Relaxed structures: Pbam Y4C5(010) on Fm-3m Cu(111)

2 cells of Y4C5(010) on 9 of Cu(111), with [101] along [10-1]; the film is strained by +3.4% and −0.1% in the plane and −0.5% along its normal. The learned potential PET-MAD placed the film on the substrate, for up to three pairs of terminations. DFT then relaxed up to 6 Å on each side of the interface, with the rest of the substrate held and the rest of the film rigid, and the same atoms of each slab alone.

The interface (20 C, 54 Cu and 16 Y atoms), relaxed in r2SCAN+rVV10:
90
Lattice="7.5718 0 0 -3.7859 6.5574 0 0 0 35.84" pbc="T T F"
Cu 1.262 0.724 6.898
Cu 3.786 0.724 6.898
Cu 6.31 0.724 6.898
Cu 0.001 2.909 6.898
Cu 2.524 2.909 6.898
Cu 5.048 2.909 6.898
Cu -1.261 5.095 6.898
Cu 1.262 5.095 6.898
Cu 3.786 5.095 6.898
Cu 0 1.452 8.926
Cu 2.524 1.452 8.926
Cu 5.048 1.452 8.926
Cu -1.262 3.638 8.926
Cu 1.262 3.638 8.926
Cu 3.786 3.638 8.926
Cu -2.524 5.824 8.926
Cu 0 5.824 8.926
Cu 2.524 5.824 8.926
Cu 0.005 0.002 10.959
Cu 2.529 0.002 10.959
Cu 5.053 0.002 10.959
Cu -1.257 2.188 10.959
Cu 1.267 2.188 10.959
Cu 3.791 2.188 10.959
Cu -2.519 4.374 10.959
Cu 0.005 4.374 10.959
Cu 2.529 4.374 10.959
Cu 1.287 0.741 13.001
Cu 6.299 0.732 12.989
Cu 0.017 2.946 12.978
Cu 5.057 2.917 13.005
Cu -1.223 5.093 12.98
Cu 1.264 5.096 13.03
Cu 3.787 5.082 12.988
Cu 3.764 0.733 13.058
Cu 2.521 2.884 13.062
Cu 0.004 1.538 14.917
Cu -2.455 5.793 14.915
Cu 2.546 5.842 15.018
Cu 5.002 1.473 15.063
Cu -1.256 3.645 15.059
Cu 1.289 3.63 15.128
Cu 3.777 3.598 15.065
Cu 0.001 5.86 15.128
Cu 2.469 1.424 15.536
Cu 0.285 0.164 16.75
Cu -1.137 2.15 17.037
Cu -2.49 4.499 17.038
Cu 0.035 4.394 17.092
Cu 2.573 4.471 17.101
Cu 1.372 6.549 17.104
Cu 3.941 2.276 17.431
Cu 1.314 2.323 17.732
Cu -1.116 6.536 17.733
C 5.33 1.161 18.618
C 3.667 4.037 18.619
Y 0.218 0.13 19.338
Y -1.53 3.489 19.467
C 0.894 2.604 19.639
C -1.087 6.035 19.64
C 5.495 1.047 19.952
C 3.652 4.24 19.952
Y 1.282 5.115 20.221
Y 3.171 1.834 20.322
C 0.413 2.369 20.843
C -1.525 5.732 20.844
Y 6.019 1.28 22.241
Y 4.115 4.576 22.242
C 3.664 2.119 22.714
C 1.778 5.402 22.655
Y 1.354 2.981 23.19
Y -0.532 6.247 23.19
C -0.693 1.793 24.567
C -2.586 5.072 24.567
Y 4.274 2.469 25.036
Y 2.381 5.748 25.036
C 3.831 0.029 25.494
C 1.938 3.308 25.494
C 6.625 1.638 25.864
C 4.732 4.916 25.864
Y 1.439 0.83 26.215
Y -0.454 4.109 26.215
C 3.971 0.103 26.823
C 2.078 3.381 26.823
Y 6.071 1.329 28.139
Y 4.178 4.607 28.139
C 0.892 0.514 28.52
C -1 3.793 28.52
Y 1.228 2.888 29.008
Y -0.665 6.167 29.008

The interface (20 C, 54 Cu and 16 Y atoms), relaxed in r2SCAN+rVV10:
90
Lattice="7.5718 0 0 -3.7859 6.5574 0 0 0 35.84" pbc="T T F"
Cu 1.262 0.724 6.554
Cu 3.786 0.724 6.554
Cu 6.31 0.724 6.554
Cu 0.001 2.909 6.554
Cu 2.524 2.909 6.554
Cu 5.048 2.909 6.554
Cu -1.261 5.095 6.554
Cu 1.262 5.095 6.554
Cu 3.786 5.095 6.554
Cu 0 1.452 8.581
Cu 2.524 1.452 8.581
Cu 5.048 1.452 8.581
Cu -1.262 3.638 8.581
Cu 1.262 3.638 8.581
Cu 3.786 3.638 8.581
Cu -2.524 5.824 8.581
Cu 0 5.824 8.581
Cu 2.524 5.824 8.581
Cu 0.005 0.002 10.614
Cu 2.529 0.002 10.614
Cu 5.053 0.002 10.614
Cu -1.257 2.188 10.614
Cu 1.267 2.188 10.614
Cu 3.791 2.188 10.614
Cu -2.519 4.374 10.614
Cu 0.005 4.374 10.614
Cu 2.529 4.374 10.614
Cu 3.817 0.733 12.623
Cu 2.544 2.929 12.628
Cu 1.282 5.127 12.623
Cu 1.243 0.712 12.655
Cu 6.303 0.724 12.71
Cu -0.022 2.907 12.654
Cu 5.022 2.921 12.727
Cu -1.264 5.098 12.67
Cu 3.779 5.072 12.731
Cu 2.577 1.456 14.55
Cu 1.281 3.704 14.551
Cu 0.052 5.866 14.644
Cu -0.014 1.456 14.736
Cu -1.3 3.65 14.735
Cu -2.539 5.803 14.735
Cu 5.042 1.516 14.821
Cu 2.57 5.804 14.823
Cu 3.701 3.598 15.156
Cu 1.504 2.337 16.421
Cu 2.612 0.121 16.579
Cu 0.138 4.405 16.579
Cu 5.18 0.086 16.755
Cu 0.173 0.121 16.948
Cu -2.392 4.457 16.923
Cu -1.08 2.293 16.954
Cu 3.962 2.099 17.434
Cu 2.529 4.584 17.434
Y 1.434 2.299 18.999
Y -0.404 5.606 18.978
C 3.735 1.489 19.393
C 1.885 4.698 19.395
Y 6.134 0.637 19.677
Y 4.261 3.927 19.752
C 0.426 1.715 21.186
C -1.422 5.019 21.192
Y 3.326 1.198 21.696
Y 1.432 4.483 21.698
C 5.624 0.344 22.005
C 3.727 3.619 22.047
C 0.929 2.003 22.38
C -0.955 5.287 22.402
Y -1.442 2.82 22.878
Y -3.336 6.101 22.879
C 5.541 0.297 23.336
C 3.638 3.569 23.372
Y 1.535 2.36 24.709
Y -0.358 5.638 24.709
C -0.753 3.216 25.25
C -2.646 6.495 25.25
Y 6.33 0.748 25.661
Y 4.437 4.027 25.661
C 2.64 2.97 26.984
C 0.747 6.249 26.984
Y 1.546 0.168 27.634
Y -0.347 3.447 27.634
C 6.745 0.988 28.046
C 4.852 4.267 28.046
C 1.992 2.613 28.081
C 0.099 5.892 28.081
Y 4.373 1.796 28.652
Y 2.48 5.074 28.652
C 6.591 0.873 29.322
C 4.698 4.152 29.322

The strained slab of Pbam Y4C5(010) alone (20 C and 16 Y atoms), relaxed in r2SCAN+rVV10:
36
Lattice="7.5718 0 0 -3.7859 6.5574 0 0 0 24" pbc="T T F"
Y 1.707 2.463 6.766
Y -0.186 5.743 6.766
C 3.899 1.544 7.235
C 2.006 4.823 7.235
Y 6.227 0.702 7.679
Y 4.333 3.981 7.679
C 0.839 1.962 8.958
C -1.054 5.241 8.958
Y 3.298 1.198 9.564
Y 1.405 4.476 9.564
C 5.698 0.399 9.963
C 3.805 3.677 9.963
C 0.884 1.991 10.294
C -1.009 5.27 10.294
Y -1.414 2.85 10.741
Y -3.307 6.129 10.741
C 5.285 0.159 11.198
C 3.392 3.438 11.198
Y 1.432 2.311 12.589
Y -0.461 5.589 12.589
C -0.856 3.167 13.13
C -2.749 6.446 13.13
Y 6.227 0.7 13.541
Y 4.334 3.978 13.541
C 2.537 2.921 14.865
C 0.644 6.2 14.865
Y 1.443 0.119 15.514
Y -0.45 3.398 15.514
C 6.642 0.939 15.926
C 4.749 4.218 15.926
C 1.889 2.564 15.962
C -0.004 5.843 15.962
Y 4.27 1.747 16.532
Y 2.377 5.026 16.532
C 6.488 0.824 17.202
C 4.595 4.103 17.202
